Relaxed crystal structures

ZrTi3N4 (Pm-3m), relaxed in r2SCAN:
{"group": "Pm-3m", "cell": {"a": 4.343}, "sites": [["Zr", "1a", 0, 0, 0], ["Ti", "3c", 0, 0.5, 0.5], ["N", "1b", 0.5, 0.5, 0.5], ["N", "3d", 0.5, 0, 0]]}

ZrTi3As4 (P3m1), relaxed in r2SCAN:
{"group": "P3m1", "cell": {"a": 3.694, "c": 12.24}, "sites": [["Zr", "1a", 0, 0, 0], ["Ti", "1a", 0, 0, 0.2721], ["Ti", "1b", "1/3", "2/3", 0.4992], ["Ti", "1b", "1/3", "2/3", 0.7578], ["As", "1a", 0, 0, 0.6281], ["As", "1b", "1/3", "2/3", 0.1433], ["As", "1c", "2/3", "1/3", 0.3856], ["As", "1c", "2/3", "1/3", 0.8688]]}

ZrTiIr (Imma), relaxed in r2SCAN:
{"group": "Imma", "cell": {"a": 5.375, "b": 5.509, "c": 7.091}, "sites": [["Zr", "4e", 0, 0.25, 0.6321], ["Ti", "4c", 0.25, 0.25, 0.25], ["Ir", "4a", 0, 0, 0]]}

ZrTiIr (I4mm), relaxed in r2SCAN:
{"group": "I4mm", "cell": {"a": 3.169, "c": 10.333}, "sites": [["Ir", "2a", 0, 0, 0], ["Zr", "2a", 0, 0, 0.3292], ["Ti", "2a", 0, 0, 0.6445]]}

ZrTi3As2 (I4mm), relaxed in r2SCAN:
{"group": "I4mm", "cell": {"a": 3.728, "c": 14.566}, "sites": [["Zr", "2a", 0, 0, 0], ["Ti", "2a", 0, 0, 0.3578], ["Ti", "4b", 0, 0.5, 0.1829], ["As", "2a", 0, 0, 0.5488], ["As", "2a", 0, 0, 0.8137]]}

ZrTiAs2 (P4/mmm), relaxed in r2SCAN:
{"group": "P4/mmm", "cell": {"a": 3.787, "c": 5.362}, "sites": [["Zr", "1a", 0, 0, 0], ["Ti", "1d", 0.5, 0.5, 0.5], ["As", "1c", 0.5, 0.5, 0], ["As", "1b", 0, 0, 0.5]]}

Zr3Ti2Si3 (P63/mcm), relaxed in r2SCAN:
{"group": "P6_3/mcm", "cell": {"a": 7.792, "c": 5.332}, "sites": [["Zr", "6g", 0.2525, 0, 0.25], ["Ti", "4d", "1/3", "2/3", 0], ["Si", "6g", 0.6025, 0, 0.25]]}

ZrTi2Ga4 (I4/mmm), relaxed in r2SCAN:
{"group": "I4/mmm", "cell": {"a": 6.524, "c": 5.438}, "sites": [["Zr", "2a", 0, 0, 0], ["Ti", "4d", 0, 0.5, 0.25], ["Ga", "8h", 0.3051, 0.3051, 0]]}
